Relaxed structures from a DFT study of a single Co adatom on Co(0001) with Cu in a quarter of its top layer

They can include metastable forms and reference structures, such as a clean host or a free molecule. Learned potentials proposed many of the starting structures, and made any amorphous part.

A clean slab (Co60Cu4, net moment 110.4 μB), relaxed in r2SCAN+rVV10 with the first 32 atoms held:
64
Lattice="9.8556 0 0 4.9278 8.5352 0 0 0 21.5" pbc="T T F"
Co 0 0 2
Co 2.464 0 2
Co 4.928 0 2
Co 7.392 0 2
Co 1.232 2.134 2
Co 3.696 2.134 2
Co 6.16 2.134 2
Co 8.624 2.134 2
Co 2.464 4.268 2
Co 4.928 4.268 2
Co 7.392 4.268 2
Co 9.856 4.268 2
Co 3.696 6.401 2
Co 6.16 6.401 2
Co 8.624 6.401 2
Co 11.088 6.401 2
Co 2.464 1.423 4.003
Co 4.928 1.423 4.003
Co 7.392 1.423 4.003
Co 9.856 1.423 4.003
Co 3.696 3.556 4.003
Co 6.16 3.556 4.003
Co 8.624 3.556 4.003
Co 11.088 3.556 4.003
Co 4.928 5.69 4.003
Co 7.392 5.69 4.003
Co 9.856 5.69 4.003
Co 12.319 5.69 4.003
Co 6.16 7.824 4.003
Co 8.624 7.824 4.003
Co 11.088 7.824 4.003
Co 13.551 7.824 4.003
Co 0 0 6.008
Co 4.928 0 6.008
Co 2.464 4.268 6.008
Co 7.392 4.268 6.008
Co 2.464 0.007 6.059
Co 7.392 0.007 6.059
Co 1.238 2.13 6.059
Co 3.69 2.13 6.059
Co 6.166 2.13 6.059
Co 8.618 2.13 6.059
Co 4.928 4.274 6.059
Co 9.856 4.274 6.059
Co 3.702 6.398 6.059
Co 6.154 6.398 6.059
Co 8.63 6.398 6.059
Co 11.082 6.398 6.059
Co 4.928 1.424 7.969
Co 9.856 1.424 7.969
Co 3.697 3.556 7.969
Co 6.159 3.556 7.969
Co 8.625 3.556 7.969
Co 11.086 3.556 7.969
Co 7.392 5.691 7.969
Co 12.32 5.691 7.969
Co 6.161 7.823 7.969
Co 8.623 7.823 7.969
Co 11.089 7.823 7.969
Co 13.55 7.823 7.969
Cu 2.464 1.423 8.167
Cu 7.392 1.423 8.167
Cu 4.928 5.69 8.167
Cu 9.856 5.69 8.167

A clean slab (Co60Cu4, net moment 104.9 μB), relaxed in RPBE with the first 32 atoms held:
64
Lattice="10.0624 0 0 5.0312 8.7143 0 0 0 21.9511" pbc="T T F"
Co 0 0 2.042
Co 2.516 0 2.042
Co 5.031 0 2.042
Co 7.547 0 2.042
Co 1.258 2.179 2.042
Co 3.773 2.179 2.042
Co 6.289 2.179 2.042
Co 8.805 2.179 2.042
Co 2.516 4.357 2.042
Co 5.031 4.357 2.042
Co 7.547 4.357 2.042
Co 10.062 4.357 2.042
Co 3.773 6.536 2.042
Co 6.289 6.536 2.042
Co 8.805 6.536 2.042
Co 11.32 6.536 2.042
Co 2.516 1.452 4.087
Co 5.031 1.452 4.087
Co 7.547 1.452 4.087
Co 10.062 1.452 4.087
Co 3.773 3.631 4.087
Co 6.289 3.631 4.087
Co 8.805 3.631 4.087
Co 11.32 3.631 4.087
Co 5.031 5.809 4.087
Co 7.547 5.809 4.087
Co 10.062 5.809 4.087
Co 12.578 5.809 4.087
Co 6.289 7.988 4.087
Co 8.805 7.988 4.087
Co 11.32 7.988 4.087
Co 13.836 7.988 4.087
Co 0 0 6.129
Co 5.031 0 6.129
Co 2.516 4.357 6.129
Co 7.547 4.357 6.129
Co 2.516 0.008 6.153
Co 7.547 0.008 6.153
Co 1.264 2.175 6.153
Co 3.767 2.175 6.153
Co 6.296 2.175 6.153
Co 8.798 2.175 6.153
Co 5.031 4.365 6.153
Co 10.062 4.365 6.153
Co 3.78 6.532 6.153
Co 6.282 6.532 6.153
Co 8.811 6.532 6.153
Co 11.314 6.532 6.153
Co 5.031 1.458 8.102
Co 10.062 1.458 8.102
Co 3.779 3.628 8.102
Co 6.284 3.628 8.102
Co 8.81 3.628 8.102
Co 11.315 3.628 8.102
Co 7.547 5.816 8.102
Co 12.578 5.816 8.102
Co 6.294 7.985 8.102
Co 8.799 7.985 8.102
Co 11.325 7.985 8.102
Co 13.831 7.985 8.102
Cu 2.516 1.452 8.298
Cu 7.547 1.452 8.298
Cu 5.031 5.809 8.298
Cu 10.062 5.809 8.298
